Relaxed crystal structures

Sc2Hf3BN4 (C2/m), relaxed in r2SCAN:
{"group": "I2/m", "cell": {"a": 7.268, "b": 4.568, "c": 7.216, "beta": 89.7}, "sites": [["Hf", "2a", 0, 0, 0], ["Hf", "4i", 0.1984, 0, 0.4023], ["Sc", "4i", 0.6024, 0, 0.1955], ["B", "2b", 0, 0.5, 0], ["N", "4i", 0.0975, 0, 0.6953], ["N", "4i", 0.2988, 0, 0.1017]]}
